Relaxed point defects in Nb2Zr7N9 (Fm-3m)

Each is one defect in a periodic cell, named by the atoms that it adds and removes. Nearby atoms may have rearranged, and its site needn't be the most stable one. Unless it was free, the lattice is the bulk crystal's, which may come from another functional.

One N vacancy (N26Nb6Zr21), relaxed in r2SCAN:
53
Lattice="6.8212 0 -6.8212 -6.8212 -6.8212 0 0 6.8212 -6.8212" pbc="T T T"
Nb 0 0 -11.527
Zr 2.221 2.221 -11.422
Zr 4.601 4.601 -11.422
N 4.523 2.298 -11.344
N 2.298 4.523 -11.344
N 0 0 -9.184
Zr 0 -2.236 -9.057
Zr -2.236 0 -9.057
Zr 2.236 0 -9.057
Zr 0 2.236 -9.057
N 2.298 2.298 -9.119
N 4.523 4.523 -9.119
Zr 4.601 2.221 -9.042
Zr 2.221 4.601 -9.042
Nb 0 -4.706 -6.821
N 0 -2.362 -6.821
Zr -2.236 -2.236 -6.821
Zr 2.236 -2.236 -6.821
Nb -4.706 0 -6.821
N -2.362 0 -6.821
Zr 0 0 -6.821
N 2.362 0 -6.821
Nb 4.706 0 -6.821
Zr -2.236 2.236 -6.821
Zr 2.236 2.236 -6.821
N 4.54 2.281 -6.821
N 0 2.362 -6.821
N 2.281 4.54 -6.821
Nb 0 4.706 -6.821
Zr -2.221 -4.601 -4.601
Zr -4.601 -2.221 -4.601
Zr 0 -2.236 -4.585
Zr -2.236 0 -4.585
Zr 2.236 0 -4.585
Zr 0 2.236 -4.585
N -4.523 -4.523 -4.523
N 0 -4.54 -4.54
N -2.298 -2.298 -4.523
N -4.54 0 -4.54
N 0 0 -4.459
N 4.54 0 -4.54
N 0 4.54 -4.54
N -2.298 -4.523 -2.298
N -4.523 -2.298 -2.298
N 0 -2.281 -2.281
N -2.281 0 -2.281
N 2.281 0 -2.281
N 0 2.281 -2.281
Zr -4.601 -4.601 -2.221
Zr -2.221 -2.221 -2.221
Nb 0 0 -2.115
N -4.54 -4.54 0
N -2.281 -2.281 0
